Relaxed structures from a DFT study of an adlayer of atomic Br on Hf/N-terminated HfN(100)

They can include metastable forms and reference structures, such as a clean host or a free molecule. Learned potentials proposed many of the starting structures, and made any amorphous part.

A slab (Br5Hf40N40), relaxed in rev-vdW-DF2 with the first 40 atoms held:
85
Lattice="10.1277 0 0 0 10.1277 0 0 0 22.5" pbc="T T F"
N 0.01 0 6
Hf 5.074 0 6
N 3.048 1.013 6
Hf 8.112 1.013 6
Hf 1.023 2.026 6
N 6.087 2.026 6
Hf 4.061 3.038 6
N 9.125 3.038 6
N 2.035 4.051 6
Hf 7.099 4.051 6
Hf 0.01 5.064 6
N 5.074 5.064 6
Hf 3.048 6.077 6
N 8.112 6.077 6
N 1.023 7.089 6
Hf 6.087 7.089 6
N 4.061 8.102 6
Hf 9.125 8.102 6
Hf 2.035 9.115 6
N 7.099 9.115 6
Hf 0.01 0 8.265
N 5.074 0 8.265
Hf 3.048 1.013 8.265
N 8.112 1.013 8.265
N 1.023 2.026 8.265
Hf 6.087 2.026 8.265
N 4.061 3.038 8.265
Hf 9.125 3.038 8.265
Hf 2.035 4.051 8.265
N 7.099 4.051 8.265
N 0.01 5.064 8.265
Hf 5.074 5.064 8.265
N 3.048 6.077 8.265
Hf 8.112 6.077 8.265
Hf 1.023 7.089 8.265
N 6.087 7.089 8.265
Hf 4.061 8.102 8.265
N 9.125 8.102 8.265
N 2.035 9.115 8.265
Hf 7.099 9.115 8.265
Hf 5.074 0 10.508
Hf 8.113 1.013 10.508
Hf 1.023 2.026 10.508
Hf 4.061 3.039 10.508
Hf 7.1 4.051 10.508
Hf 0.01 5.064 10.508
Hf 3.049 6.077 10.508
Hf 6.087 7.09 10.508
Hf 9.125 8.102 10.508
Hf 2.036 9.115 10.508
N 0.01 0 10.612
N 3.049 1.013 10.585
N 6.087 2.026 10.612
N 9.125 3.038 10.585
N 2.036 4.051 10.612
N 5.074 5.064 10.585
N 8.113 6.077 10.612
N 1.023 7.09 10.585
N 4.061 8.102 10.612
N 7.1 9.115 10.585
Hf 3.049 1.013 12.726
Hf 9.125 3.039 12.726
Hf 5.074 5.064 12.726
Hf 1.023 7.089 12.726
Hf 7.1 9.115 12.726
N 5.075 0 12.752
N 8.113 1.013 12.752
N 1.024 2.026 12.753
N 4.062 3.039 12.752
N 7.1 4.051 12.752
N 0.011 5.064 12.753
N 3.049 6.077 12.752
N 6.087 7.09 12.752
N 9.126 8.102 12.753
N 2.036 9.115 12.752
Hf 0.011 0 12.949
Hf 6.087 2.026 12.949
Hf 2.037 4.051 12.949
Hf 8.113 6.077 12.949
Hf 4.062 8.102 12.949
Br 0.011 0.002 15.488
Br 6.088 2.026 15.488
Br 2.04 4.052 15.488
Br 8.111 6.076 15.488
Br 4.062 8.103 15.488

A slab (Br5Hf40N40), relaxed in rev-vdW-DF2 with the first 40 atoms held:
85
Lattice="10.1277 0 0 0 10.1277 0 0 0 22.5" pbc="T T F"
N 0.01 0 6
Hf 5.074 0 6
N 3.048 1.013 6
Hf 8.112 1.013 6
Hf 1.023 2.026 6
N 6.087 2.026 6
Hf 4.061 3.038 6
N 9.125 3.038 6
N 2.035 4.051 6
Hf 7.099 4.051 6
Hf 0.01 5.064 6
N 5.074 5.064 6
Hf 3.048 6.077 6
N 8.112 6.077 6
N 1.023 7.089 6
Hf 6.087 7.089 6
N 4.061 8.102 6
Hf 9.125 8.102 6
Hf 2.035 9.115 6
N 7.099 9.115 6
Hf 0.01 0 8.265
N 5.074 0 8.265
Hf 3.048 1.013 8.265
N 8.112 1.013 8.265
N 1.023 2.026 8.265
Hf 6.087 2.026 8.265
N 4.061 3.038 8.265
Hf 9.125 3.038 8.265
Hf 2.035 4.051 8.265
N 7.099 4.051 8.265
N 0.01 5.064 8.265
Hf 5.074 5.064 8.265
N 3.048 6.077 8.265
Hf 8.112 6.077 8.265
Hf 1.023 7.089 8.265
N 6.087 7.089 8.265
Hf 4.061 8.102 8.265
N 9.125 8.102 8.265
N 2.035 9.115 8.265
Hf 7.099 9.115 8.265
Hf 5.074 0 10.508
Hf 8.112 1.013 10.508
Hf 1.023 2.026 10.508
Hf 4.061 3.038 10.508
Hf 7.099 4.051 10.508
Hf 0.01 5.064 10.508
Hf 3.048 6.077 10.508
Hf 6.087 7.089 10.508
Hf 9.125 8.102 10.508
Hf 2.036 9.115 10.508
N 0.01 0 10.612
N 3.048 1.013 10.585
N 6.087 2.025 10.611
N 9.125 3.038 10.585
N 2.036 4.051 10.612
N 5.074 5.064 10.585
N 8.112 6.077 10.612
N 1.023 7.089 10.585
N 4.061 8.102 10.612
N 7.099 9.115 10.585
Hf 3.048 1.013 12.726
Hf 9.125 3.038 12.726
Hf 5.074 5.064 12.726
Hf 1.023 7.09 12.726
Hf 7.099 9.115 12.726
N 5.074 0 12.752
N 8.112 1.013 12.752
N 1.023 2.025 12.752
N 4.061 3.038 12.752
N 7.1 4.051 12.752
N 0.01 5.064 12.753
N 3.048 6.076 12.752
N 6.087 7.089 12.753
N 9.125 8.102 12.752
N 2.035 9.115 12.752
Hf 0.01 0 12.949
Hf 6.087 2.025 12.949
Hf 2.036 4.051 12.949
Hf 8.112 6.076 12.949
Hf 4.061 8.102 12.949
Br 0.01 0.001 15.488
Br 6.086 2.025 15.488
Br 2.039 4.043 15.488
Br 8.111 6.077 15.488
Br 4.061 8.105 15.488

A slab (Br5Hf40N40), relaxed in rev-vdW-DF2 with the first 40 atoms held:
85
Lattice="10.1277 0 0 0 10.1277 0 0 0 22.5" pbc="T T F"
N 0.01 0 6
Hf 5.074 0 6
N 3.048 1.013 6
Hf 8.112 1.013 6
Hf 1.023 2.026 6
N 6.087 2.026 6
Hf 4.061 3.038 6
N 9.125 3.038 6
N 2.035 4.051 6
Hf 7.099 4.051 6
Hf 0.01 5.064 6
N 5.074 5.064 6
Hf 3.048 6.077 6
N 8.112 6.077 6
N 1.023 7.089 6
Hf 6.087 7.089 6
N 4.061 8.102 6
Hf 9.125 8.102 6
Hf 2.035 9.115 6
N 7.099 9.115 6
Hf 0.01 0 8.265
N 5.074 0 8.265
Hf 3.048 1.013 8.265
N 8.112 1.013 8.265
N 1.023 2.026 8.265
Hf 6.087 2.026 8.265
N 4.061 3.038 8.265
Hf 9.125 3.038 8.265
Hf 2.035 4.051 8.265
N 7.099 4.051 8.265
N 0.01 5.064 8.265
Hf 5.074 5.064 8.265
N 3.048 6.077 8.265
Hf 8.112 6.077 8.265
Hf 1.023 7.089 8.265
N 6.087 7.089 8.265
Hf 4.061 8.102 8.265
N 9.125 8.102 8.265
N 2.035 9.115 8.265
Hf 7.099 9.115 8.265
Hf 5.074 0 10.508
Hf 8.112 1.013 10.508
Hf 1.023 2.026 10.508
Hf 4.061 3.039 10.508
Hf 7.099 4.051 10.508
Hf 0.01 5.064 10.508
Hf 3.048 6.077 10.508
Hf 6.087 7.09 10.508
Hf 9.125 8.102 10.508
Hf 2.035 9.115 10.508
N 0.01 0 10.612
N 3.048 1.013 10.585
N 6.087 2.026 10.612
N 9.125 3.039 10.585
N 2.036 4.051 10.612
N 5.074 5.064 10.585
N 8.112 6.077 10.612
N 1.023 7.09 10.585
N 4.061 8.102 10.612
N 7.099 9.115 10.585
Hf 3.048 1.013 12.726
Hf 9.125 3.039 12.726
Hf 5.074 5.064 12.726
Hf 1.023 7.089 12.726
Hf 7.099 9.115 12.726
N 5.074 0.001 12.752
N 8.112 1.013 12.752
N 1.023 2.026 12.753
N 4.061 3.038 12.753
N 7.099 4.051 12.752
N 0.01 5.064 12.752
N 3.048 6.077 12.753
N 6.087 7.09 12.753
N 9.125 8.103 12.752
N 2.035 9.116 12.752
Hf 0.01 0 12.949
Hf 6.086 2.026 12.949
Hf 2.036 4.051 12.949
Hf 8.112 6.077 12.949
Hf 4.061 8.102 12.948
Br 0.01 0 15.488
Br 6.087 2.024 15.488
Br 2.035 4.05 15.488
Br 8.113 6.077 15.488
Br 4.06 8.105 15.488

A slab (Br6Hf40N40), relaxed in rev-vdW-DF2 with the first 40 atoms held:
86
Lattice="10.1277 0 0 0 10.1277 0 0 0 22.5" pbc="T T F"
N 0.01 0 6
Hf 5.074 0 6
N 3.048 1.013 6
Hf 8.112 1.013 6
Hf 1.023 2.026 6
N 6.087 2.026 6
Hf 4.061 3.038 6
N 9.125 3.038 6
N 2.035 4.051 6
Hf 7.099 4.051 6
Hf 0.01 5.064 6
N 5.074 5.064 6
Hf 3.048 6.077 6
N 8.112 6.077 6
N 1.023 7.089 6
Hf 6.087 7.089 6
N 4.061 8.102 6
Hf 9.125 8.102 6
Hf 2.035 9.115 6
N 7.099 9.115 6
Hf 0.01 0 8.265
N 5.074 0 8.265
Hf 3.048 1.013 8.265
N 8.112 1.013 8.265
N 1.023 2.026 8.265
Hf 6.087 2.026 8.265
N 4.061 3.038 8.265
Hf 9.125 3.038 8.265
Hf 2.035 4.051 8.265
N 7.099 4.051 8.265
N 0.01 5.064 8.265
Hf 5.074 5.064 8.265
N 3.048 6.077 8.265
Hf 8.112 6.077 8.265
Hf 1.023 7.089 8.265
N 6.087 7.089 8.265
Hf 4.061 8.102 8.265
N 9.125 8.102 8.265
N 2.035 9.115 8.265
Hf 7.099 9.115 8.265
Hf 5.074 0.011 10.511
Hf 8.113 1.013 10.521
Hf 1.024 2.014 10.511
Hf 4.061 3.023 10.509
Hf 7.084 4.032 10.508
Hf 10.126 5.066 10.491
Hf 3.049 6.077 10.484
Hf 6.099 7.087 10.491
Hf 9.141 8.121 10.508
Hf 2.036 9.13 10.509
N 0.015 0.006 10.632
N 6.082 2.019 10.632
N 9.119 3.037 10.62
N 2.031 4.052 10.594
N 5.072 5.063 10.605
N 8.113 6.077 10.606
N 1.026 7.091 10.605
N 4.066 8.101 10.594
N 7.106 9.116 10.62
N 3.049 1.013 10.675
N 1.024 2.084 12.71
N 4.019 3.081 12.706
N 7.071 4.05 12.749
Hf 2.025 4.065 12.717
N 0.003 5.068 12.711
N 3.049 6.077 12.705
Hf 8.113 6.077 12.738
N 6.095 7.085 12.711
Hf 4.073 8.088 12.717
N 9.154 8.104 12.749
N 2.079 9.073 12.706
N 5.074 10.069 12.71
N 8.113 1.013 12.793
Hf 0.046 0.014 12.867
Hf 6.051 2.011 12.867
Hf 9.11 3.051 12.946
Hf 5.07 5.07 12.933
Hf 1.027 7.083 12.933
Hf 7.116 9.102 12.946
Hf 3.049 1.013 13.105
Br 1.345 0.444 15.258
Br 4.752 1.582 15.258
Br 9 3.339 15.465
Br 5.006 5.375 15.45
Br 1.093 6.779 15.45
Br 7.226 8.815 15.465

A slab (Br6Hf40N40), relaxed in rev-vdW-DF2 with the first 40 atoms held:
86
Lattice="10.1277 0 0 0 10.1277 0 0 0 22.5" pbc="T T F"
N 0.01 0 6
Hf 5.074 0 6
N 3.048 1.013 6
Hf 8.112 1.013 6
Hf 1.023 2.026 6
N 6.087 2.026 6
Hf 4.061 3.038 6
N 9.125 3.038 6
N 2.035 4.051 6
Hf 7.099 4.051 6
Hf 0.01 5.064 6
N 5.074 5.064 6
Hf 3.048 6.077 6
N 8.112 6.077 6
N 1.023 7.089 6
Hf 6.087 7.089 6
N 4.061 8.102 6
Hf 9.125 8.102 6
Hf 2.035 9.115 6
N 7.099 9.115 6
Hf 0.01 0 8.265
N 5.074 0 8.265
Hf 3.048 1.013 8.265
N 8.112 1.013 8.265
N 1.023 2.026 8.265
Hf 6.087 2.026 8.265
N 4.061 3.038 8.265
Hf 9.125 3.038 8.265
Hf 2.035 4.051 8.265
N 7.099 4.051 8.265
N 0.01 5.064 8.265
Hf 5.074 5.064 8.265
N 3.048 6.077 8.265
Hf 8.112 6.077 8.265
Hf 1.023 7.089 8.265
N 6.087 7.089 8.265
Hf 4.061 8.102 8.265
N 9.125 8.102 8.265
N 2.035 9.115 8.265
Hf 7.099 9.115 8.265
Hf 5.087 0.021 10.512
Hf 8.091 1.026 10.512
Hf 1.023 2.026 10.496
Hf 4.082 3.026 10.512
Hf 7.087 4.03 10.512
Hf 0.002 5.067 10.494
Hf 3.046 6.069 10.494
Hf 6.087 7.089 10.497
Hf 9.128 8.11 10.494
Hf 2.043 9.112 10.494
N 0.008 0.004 10.612
N 3.051 1.011 10.626
N 6.087 2.026 10.617
N 9.122 3.04 10.626
N 2.038 4.047 10.612
N 5.072 5.061 10.626
N 8.108 6.074 10.612
N 1.023 7.089 10.597
N 4.065 8.104 10.612
N 7.101 9.118 10.626
Hf 0.026 0.002 12.744
N 1.022 2.026 12.703
Hf 2.018 4.05 12.743
N 0.006 5.085 12.712
N 3.027 6.073 12.712
Hf 8.111 6.093 12.743
N 6.087 7.089 12.703
Hf 4.063 8.085 12.743
N 9.146 8.106 12.712
N 2.039 9.093 12.712
N 8.132 1.008 12.768
N 4.04 3.043 12.768
N 7.103 4.072 12.768
N 5.069 10.107 12.768
Hf 1.023 7.09 12.931
Hf 3.037 1.004 12.95
Hf 6.086 2.025 12.968
Hf 9.136 3.047 12.95
Hf 5.065 5.075 12.951
Hf 7.108 9.104 12.951
Br 2.536 0.789 15.436
Br 9.63 3.261 15.437
Br 4.851 5.572 15.436
Br 7.324 8.608 15.436
Br 6.083 2.024 15.472
Br 1.022 7.088 15.459

A slab (Br6Hf40N40), relaxed in rev-vdW-DF2 with the first 40 atoms held:
86
Lattice="10.1277 0 0 0 10.1277 0 0 0 22.5" pbc="T T F"
N 0.01 0 6
Hf 5.074 0 6
N 3.048 1.013 6
Hf 8.112 1.013 6
Hf 1.023 2.026 6
N 6.087 2.026 6
Hf 4.061 3.038 6
N 9.125 3.038 6
N 2.035 4.051 6
Hf 7.099 4.051 6
Hf 0.01 5.064 6
N 5.074 5.064 6
Hf 3.048 6.077 6
N 8.112 6.077 6
N 1.023 7.089 6
Hf 6.087 7.089 6
N 4.061 8.102 6
Hf 9.125 8.102 6
Hf 2.035 9.115 6
N 7.099 9.115 6
Hf 0.01 0 8.265
N 5.074 0 8.265
Hf 3.048 1.013 8.265
N 8.112 1.013 8.265
N 1.023 2.026 8.265
Hf 6.087 2.026 8.265
N 4.061 3.038 8.265
Hf 9.125 3.038 8.265
Hf 2.035 4.051 8.265
N 7.099 4.051 8.265
N 0.01 5.064 8.265
Hf 5.074 5.064 8.265
N 3.048 6.077 8.265
Hf 8.112 6.077 8.265
Hf 1.023 7.089 8.265
N 6.087 7.089 8.265
Hf 4.061 8.102 8.265
N 9.125 8.102 8.265
N 2.035 9.115 8.265
Hf 7.099 9.115 8.265
Hf 5.074 0 10.497
Hf 8.115 1.02 10.494
Hf 1.031 2.023 10.494
Hf 4.074 3.059 10.512
Hf 7.079 4.064 10.512
Hf 0.01 5.064 10.497
Hf 3.07 6.064 10.512
Hf 6.074 7.068 10.512
Hf 9.118 8.105 10.494
Hf 2.034 9.107 10.494
N 0.01 0 10.597
N 3.052 1.015 10.611
N 6.089 2.028 10.625
N 9.123 3.042 10.611
N 2.039 4.05 10.625
N 5.074 5.064 10.617
N 8.11 6.078 10.626
N 1.026 7.086 10.611
N 4.06 8.1 10.626
N 7.096 9.113 10.611
N 5.075 0 12.704
Hf 3.051 0.996 12.743
N 8.134 1.016 12.713
N 1.027 2.005 12.713
Hf 9.142 3.04 12.743
N 0.011 5.064 12.704
Hf 1.007 7.088 12.743
N 9.122 8.124 12.713
N 2.015 9.111 12.713
Hf 7.098 9.131 12.742
N 4.057 3.018 12.769
N 7.12 4.047 12.768
N 3.029 6.081 12.769
N 6.092 7.11 12.768
Hf 0.011 0 12.931
Hf 6.096 2.014 12.952
Hf 2.025 4.042 12.951
Hf 5.075 5.064 12.968
Hf 8.124 6.086 12.951
Hf 4.053 8.114 12.952
Br 6.309 1.521 15.438
Br 1.531 3.829 15.438
Br 8.62 6.299 15.437
Br 3.839 8.61 15.437
Br 0.011 0 15.459
Br 5.076 5.065 15.472

A slab (Br6Hf40N40), relaxed in rev-vdW-DF2 with the first 40 atoms held:
86
Lattice="10.1277 0 0 0 10.1277 0 0 0 22.5" pbc="T T F"
N 0.01 0 6
Hf 5.074 0 6
N 3.048 1.013 6
Hf 8.112 1.013 6
Hf 1.023 2.026 6
N 6.087 2.026 6
Hf 4.061 3.038 6
N 9.125 3.038 6
N 2.035 4.051 6
Hf 7.099 4.051 6
Hf 0.01 5.064 6
N 5.074 5.064 6
Hf 3.048 6.077 6
N 8.112 6.077 6
N 1.023 7.089 6
Hf 6.087 7.089 6
N 4.061 8.102 6
Hf 9.125 8.102 6
Hf 2.035 9.115 6
N 7.099 9.115 6
Hf 0.01 0 8.265
N 5.074 0 8.265
Hf 3.048 1.013 8.265
N 8.112 1.013 8.265
N 1.023 2.026 8.265
Hf 6.087 2.026 8.265
N 4.061 3.038 8.265
Hf 9.125 3.038 8.265
Hf 2.035 4.051 8.265
N 7.099 4.051 8.265
N 0.01 5.064 8.265
Hf 5.074 5.064 8.265
N 3.048 6.077 8.265
Hf 8.112 6.077 8.265
Hf 1.023 7.089 8.265
N 6.087 7.089 8.265
Hf 4.061 8.102 8.265
N 9.125 8.102 8.265
N 2.035 9.115 8.265
Hf 7.099 9.115 8.265
Hf 5.053 0.013 10.512
Hf 8.112 1.013 10.497
Hf 1.044 2.013 10.512
Hf 4.048 3.017 10.512
Hf 7.092 4.054 10.494
Hf 0.007 5.056 10.494
Hf 3.048 6.077 10.497
Hf 6.089 7.097 10.494
Hf 9.132 8.099 10.494
Hf 2.048 9.136 10.512
N 3.048 1.013 10.617
N 6.084 2.027 10.626
N 9.127 3.035 10.612
N 2.034 4.048 10.626
N 5.07 5.062 10.612
N 8.112 6.077 10.597
N 1.026 7.092 10.612
N 4.063 8.105 10.626
N 7.097 9.119 10.612
N 0.013 10.126 10.626
N 8.112 1.013 12.703
Hf 9.108 3.037 12.743
N 7.096 4.073 12.712
Hf 5.072 5.081 12.743
N 10.116 5.06 12.712
N 3.048 6.077 12.703
Hf 1.024 7.073 12.744
N 6.108 7.093 12.712
N 9.128 8.08 12.712
Hf 7.116 9.117 12.743
N 1.002 2.03 12.768
N 4.065 3.059 12.768
N 2.031 9.095 12.768
N 5.094 10.124 12.768
Hf 8.111 6.077 12.931
Hf 3.048 1.013 12.967
Hf 6.097 2.035 12.95
Hf 2.026 4.062 12.95
Hf 4.07 8.091 12.95
Hf 10.126 10.119 12.95
Br 6.594 2.249 15.436
Br 1.812 4.561 15.435
Br 4.286 7.596 15.436
Br 9.629 9.905 15.436
Br 3.049 1.012 15.472
Br 8.111 6.076 15.459

A slab (Br7Hf40N40), relaxed in rev-vdW-DF2 with the first 40 atoms held:
87
Lattice="10.1277 0 0 0 10.1277 0 0 0 22.5" pbc="T T F"
N 0.01 0 6
Hf 5.074 0 6
N 3.048 1.013 6
Hf 8.112 1.013 6
Hf 1.023 2.026 6
N 6.087 2.026 6
Hf 4.061 3.038 6
N 9.125 3.038 6
N 2.035 4.051 6
Hf 7.099 4.051 6
Hf 0.01 5.064 6
N 5.074 5.064 6
Hf 3.048 6.077 6
N 8.112 6.077 6
N 1.023 7.089 6
Hf 6.087 7.089 6
N 4.061 8.102 6
Hf 9.125 8.102 6
Hf 2.035 9.115 6
N 7.099 9.115 6
Hf 0.01 0 8.265
N 5.074 0 8.265
Hf 3.048 1.013 8.265
N 8.112 1.013 8.265
N 1.023 2.026 8.265
Hf 6.087 2.026 8.265
N 4.061 3.038 8.265
Hf 9.125 3.038 8.265
Hf 2.035 4.051 8.265
N 7.099 4.051 8.265
N 0.01 5.064 8.265
Hf 5.074 5.064 8.265
N 3.048 6.077 8.265
Hf 8.112 6.077 8.265
Hf 1.023 7.089 8.265
N 6.087 7.089 8.265
Hf 4.061 8.102 8.265
N 9.125 8.102 8.265
N 2.035 9.115 8.265
Hf 7.099 9.115 8.265
Hf 5.086 0.028 10.499
Hf 8.117 1.029 10.5
Hf 1.041 2.036 10.511
Hf 4.05 3.032 10.516
Hf 7.094 4.051 10.505
Hf 0.016 5.068 10.509
Hf 3.027 6.044 10.5
Hf 6.1 7.08 10.504
Hf 9.13 8.086 10.495
Hf 2.014 9.124 10.487
N 3.055 1.006 10.608
N 6.086 2.031 10.612
N 8.106 6.071 10.613
N 1.025 7.09 10.59
N 4.058 8.105 10.629
N 0.005 0.001 10.653
N 9.134 3.047 10.653
N 2.03 4.047 10.688
N 5.072 5.062 10.662
N 7.108 9.119 10.663
N 8.115 1.074 12.667
N 1.045 1.982 12.694
N 4.05 2.994 12.707
N 7.1 4.056 12.721
N 0.008 5.108 12.699
N 3.031 6.103 12.673
N 9.137 8.047 12.67
Hf 4.051 8.105 12.731
N 2.022 9.112 12.692
N 6.053 7.118 12.756
N 5.101 10.107 12.763
Hf 3.039 1 12.919
Hf 6.105 2.033 12.934
Hf 9.14 3.045 12.898
Hf 5.049 5.061 12.908
Hf 8.102 6.079 12.928
Hf 1.021 7.089 12.907
Hf 7.143 9.134 12.856
Hf 0.003 10.12 12.903
Hf 2.036 4.053 13.104
Br 8.775 9.699 15.209
Br 0.281 3.416 15.259
Br 3.799 4.695 15.265
Br 2.857 0.703 15.432
Br 6.394 2.162 15.434
Br 7.669 6.048 15.431
Br 1.295 7.19 15.413

A slab (Br7Hf40N40), relaxed in rev-vdW-DF2 with the first 40 atoms held:
87
Lattice="10.1277 0 0 0 10.1277 0 0 0 22.5" pbc="T T F"
N 0.01 0 6
Hf 5.074 0 6
N 3.048 1.013 6
Hf 8.112 1.013 6
Hf 1.023 2.026 6
N 6.087 2.026 6
Hf 4.061 3.038 6
N 9.125 3.038 6
N 2.035 4.051 6
Hf 7.099 4.051 6
Hf 0.01 5.064 6
N 5.074 5.064 6
Hf 3.048 6.077 6
N 8.112 6.077 6
N 1.023 7.089 6
Hf 6.087 7.089 6
N 4.061 8.102 6
Hf 9.125 8.102 6
Hf 2.035 9.115 6
N 7.099 9.115 6
Hf 0.01 0 8.265
N 5.074 0 8.265
Hf 3.048 1.013 8.265
N 8.112 1.013 8.265
N 1.023 2.026 8.265
Hf 6.087 2.026 8.265
N 4.061 3.038 8.265
Hf 9.125 3.038 8.265
Hf 2.035 4.051 8.265
N 7.099 4.051 8.265
N 0.01 5.064 8.265
Hf 5.074 5.064 8.265
N 3.048 6.077 8.265
Hf 8.112 6.077 8.265
Hf 1.023 7.089 8.265
N 6.087 7.089 8.265
Hf 4.061 8.102 8.265
N 9.125 8.102 8.265
N 2.035 9.115 8.265
Hf 7.099 9.115 8.265
Hf 8.121 1.018 10.506
Hf 0.984 2.031 10.492
Hf 4.074 3.063 10.492
Hf 7.117 4.063 10.508
Hf 0.005 5.061 10.509
Hf 3.06 6.086 10.51
Hf 6.068 7.077 10.511
Hf 9.121 8.103 10.501
Hf 2.04 9.094 10.499
Hf 5.081 10.108 10.502
N 3.045 1.019 10.604
N 6.091 2.031 10.645
N 2.036 4.049 10.638
N 5.077 5.06 10.605
N 8.114 6.085 10.61
N 7.096 9.107 10.648
N 0.011 10.121 10.594
N 9.121 3.041 10.694
N 1.022 7.089 10.656
N 4.063 8.102 10.683
N 5.04 0.06 12.698
Hf 3.041 1.014 12.701
N 8.126 0.965 12.684
N 1.014 1.989 12.678
N 7.113 4.099 12.69
N 0.007 5.084 12.695
N 3.057 6.039 12.689
N 6.08 7.057 12.707
N 9.123 8.115 12.727
N 2.049 9.159 12.69
N 4.057 3.011 12.764
Hf 6.116 2.039 12.867
Hf 2.023 4.047 12.89
Hf 5.072 5.067 12.922
Hf 8.124 6.078 12.927
Hf 1.04 7.096 12.899
Hf 7.073 9.107 12.873
Hf 10.126 10.126 12.907
Hf 9.132 3.037 13.049
Hf 4.053 8.1 13.1
Br 7.384 2.421 15.24
Br 1.029 3.635 15.293
Br 2.328 7.523 15.255
Br 5.755 8.816 15.262
Br 10.067 0.048 15.43
Br 4.859 5.026 15.434
Br 8.505 6.19 15.427

A slab (Br7Hf40N40), relaxed in rev-vdW-DF2 with the first 40 atoms held:
87
Lattice="10.1277 0 0 0 10.1277 0 0 0 22.5" pbc="T T F"
N 0.01 0 6
Hf 5.074 0 6
N 3.048 1.013 6
Hf 8.112 1.013 6
Hf 1.023 2.026 6
N 6.087 2.026 6
Hf 4.061 3.038 6
N 9.125 3.038 6
N 2.035 4.051 6
Hf 7.099 4.051 6
Hf 0.01 5.064 6
N 5.074 5.064 6
Hf 3.048 6.077 6
N 8.112 6.077 6
N 1.023 7.089 6
Hf 6.087 7.089 6
N 4.061 8.102 6
Hf 9.125 8.102 6
Hf 2.035 9.115 6
N 7.099 9.115 6
Hf 0.01 0 8.265
N 5.074 0 8.265
Hf 3.048 1.013 8.265
N 8.112 1.013 8.265
N 1.023 2.026 8.265
Hf 6.087 2.026 8.265
N 4.061 3.038 8.265
Hf 9.125 3.038 8.265
Hf 2.035 4.051 8.265
N 7.099 4.051 8.265
N 0.01 5.064 8.265
Hf 5.074 5.064 8.265
N 3.048 6.077 8.265
Hf 8.112 6.077 8.265
Hf 1.023 7.089 8.265
N 6.087 7.089 8.265
Hf 4.061 8.102 8.265
N 9.125 8.102 8.265
N 2.035 9.115 8.265
Hf 7.099 9.115 8.265
Hf 5.08 0.004 10.509
Hf 8.09 0.98 10.5
Hf 1.036 2.016 10.504
Hf 4.066 3.022 10.496
Hf 7.078 4.06 10.487
Hf 0.022 5.091 10.499
Hf 3.053 6.093 10.5
Hf 6.105 7.1 10.511
Hf 9.114 8.096 10.516
Hf 2.03 9.115 10.505
N 3.042 1.007 10.613
N 6.089 2.026 10.59
N 9.121 3.041 10.628
N 8.119 6.07 10.607
N 1.021 7.095 10.611
N 2.044 4.054 10.662
N 5.069 5.064 10.652
N 4.07 8.111 10.653
N 7.094 9.111 10.687
N 0.008 10.126 10.662
N 5.072 0.044 12.699
N 8.095 1.039 12.672
N 4.073 2.983 12.67
Hf 9.115 3.042 12.73
N 7.086 4.048 12.692
N 3.051 6.138 12.667
N 6.109 7.045 12.694
N 9.113 8.058 12.708
N 2.036 9.12 12.721
N 0.989 2.054 12.756
N 0.037 5.043 12.763
Hf 3.038 1.015 12.928
Hf 6.085 2.025 12.908
Hf 2.079 4.071 12.855
Hf 5.066 5.056 12.903
Hf 8.103 6.064 12.919
Hf 1.041 7.096 12.933
Hf 4.077 8.109 12.899
Hf 10.113 10.125 12.908
Hf 7.1 9.117 13.103
Br 3.711 4.635 15.209
Br 5.346 8.48 15.259
Br 8.863 9.76 15.265
Br 2.604 0.983 15.43
Br 6.356 2.123 15.414
Br 7.921 5.767 15.432
Br 1.331 7.226 15.433

A slab (Br7Hf40N40), relaxed in rev-vdW-DF2 with the first 40 atoms held:
87
Lattice="10.1277 0 0 0 10.1277 0 0 0 22.5" pbc="T T F"
N 0.01 0 6
Hf 5.074 0 6
N 3.048 1.013 6
Hf 8.112 1.013 6
Hf 1.023 2.026 6
N 6.087 2.026 6
Hf 4.061 3.038 6
N 9.125 3.038 6
N 2.035 4.051 6
Hf 7.099 4.051 6
Hf 0.01 5.064 6
N 5.074 5.064 6
Hf 3.048 6.077 6
N 8.112 6.077 6
N 1.023 7.089 6
Hf 6.087 7.089 6
N 4.061 8.102 6
Hf 9.125 8.102 6
Hf 2.035 9.115 6
N 7.099 9.115 6
Hf 0.01 0 8.265
N 5.074 0 8.265
Hf 3.048 1.013 8.265
N 8.112 1.013 8.265
N 1.023 2.026 8.265
Hf 6.087 2.026 8.265
N 4.061 3.038 8.265
Hf 9.125 3.038 8.265
Hf 2.035 4.051 8.265
N 7.099 4.051 8.265
N 0.01 5.064 8.265
Hf 5.074 5.064 8.265
N 3.048 6.077 8.265
Hf 8.112 6.077 8.265
Hf 1.023 7.089 8.265
N 6.087 7.089 8.265
Hf 4.061 8.102 8.265
N 9.125 8.102 8.265
N 2.035 9.115 8.265
Hf 7.099 9.115 8.265
Hf 8.107 1.016 10.509
Hf 1.026 2.003 10.504
Hf 4.064 3.02 10.507
Hf 7.085 4.037 10.498
Hf 0.002 5.063 10.482
Hf 3.063 6.101 10.492
Hf 6.076 7.1 10.499
Hf 9.141 8.122 10.498
Hf 2.052 9.122 10.514
Hf 5.059 10.121 10.514
N 9.121 3.035 10.609
N 2.035 4.056 10.607
N 5.073 5.066 10.616
N 8.109 6.081 10.642
N 1.028 7.089 10.619
N 4.064 8.102 10.603
N 7.105 9.117 10.625
N 0.013 0.004 10.657
N 3.049 1.011 10.681
N 6.08 2.019 10.655
N 1.03 2.079 12.697
N 4.016 3.076 12.7
N 7.09 4.043 12.706
Hf 2.027 4.056 12.713
N 0.007 5.048 12.685
N 3.046 6.063 12.74
N 6.105 7.095 12.728
N 9.147 8.104 12.702
N 2.046 9.085 12.697
N 5.082 10.093 12.694
N 8.109 1.029 12.751
Hf 8.127 6.076 12.77
Hf 0.026 0.007 12.907
Hf 6.051 2.014 12.89
Hf 9.105 3.052 12.924
Hf 5.086 5.068 12.938
Hf 1.016 7.084 12.937
Hf 4.065 8.105 12.93
Hf 7.117 9.108 12.944
Hf 3.042 1.001 13.138
Br 1.257 0.5 15.269
Br 4.733 1.602 15.26
Br 8.929 3.295 15.438
Br 5.44 5.065 15.438
Br 0.549 6.74 15.413
Br 3.951 8.263 15.424
Br 7.601 9.106 15.434
